Relaxed crystal structures

Sc2TiSi (I4/mmm), relaxed in r2SCAN:
{"group": "I4/mmm", "cell": {"a": 4.078, "c": 8.975}, "sites": [["Sc", "4d", 0, 0.5, 0.25], ["Ti", "2a", 0, 0, 0], ["Si", "2b", 0, 0, 0.5]]}

Sc2TiSi (P42/n), relaxed in r2SCAN:
{"group": "P4_2/n", "origin": 2, "cell": {"a": 10.829, "c": 5.431}, "sites": [["Ti", "8g", 0.1729, 0.6491, 0.7152], ["Sc", "8g", 0.1069, 0.2839, 0.5332], ["Sc", "8g", 0.0853, 0.5399, 0.2292], ["Si", "8g", 0.042, 0.2934, 0.0385]]}

Sc2TiSi (P4/nmm), relaxed in r2SCAN:
{"group": "P4/nmm", "origin": 1, "cell": {"a": 3.841, "c": 10.99}, "sites": [["Ti", "2a", 0, 0, 0], ["Si", "2c", 0, 0.5, 0.1678], ["Sc", "2c", 0, 0.5, 0.7608], ["Sc", "2c", 0, 0.5, 0.4234]]}

Sc2TiSi (Pbcm), relaxed in r2SCAN:
{"group": "Pbcm", "cell": {"a": 32.175, "b": 5.488, "c": 5.445}, "sites": [["Ti", "4c", 0, 0.25, 0], ["Ti", "4c", 0.2258, 0.25, 0], ["Ti", "4c", 0.226, 0.75, 0], ["Si", "4d", 0.0579, 0.0001, 0.25], ["Si", "4d", 0.168, 0.5002, 0.25], ["Si", "4d", 0.2832, 0.0036, 0.25], ["Sc", "4d", 0.0788, 0.5001, 0.25], ["Sc", "4d", 0.147, -0.0001, 0.25], ["Sc", "4d", 0.3073, 0.5119, 0.25], ["Sc", "4d", 0.3707, 0.0487, 0.25], ["Sc", "4d", 0.422, 0.5643, 0.25], ["Sc", "4d", 0.4739, 0.0712, 0.25]]}

Sc2TiSi (Pbcm), relaxed in r2SCAN:
{"group": "Pbcm", "cell": {"a": 42.726, "b": 5.498, "c": 5.451}, "sites": [["Ti", "4c", 0.0849, 0.25, 0], ["Ti", "4c", 0.0849, 0.75, 0], ["Ti", "4c", 0.2547, 0.25, 0], ["Ti", "4c", 0.2548, 0.75, 0], ["Si", "4d", 0.0413, 0.5, 0.25], ["Si", "4d", 0.1284, 0.0002, 0.25], ["Si", "4d", 0.2112, 0.5001, 0.25], ["Si", "4d", 0.2979, 0.0033, 0.25], ["Sc", "4d", 0.0258, 0, 0.25], ["Sc", "4d", 0.1441, 0.5003, 0.25], ["Sc", "4d", 0.1955, -0.0001, 0.25], ["Sc", "4d", 0.3159, 0.5117, 0.25], ["Sc", "4d", 0.3637, 0.0486, 0.25], ["Sc", "4d", 0.4025, 0.5649, 0.25], ["Sc", "4d", 0.4415, 0.0721, 0.25], ["Sc", "4d", 0.4805, 0.5752, 0.25]]}
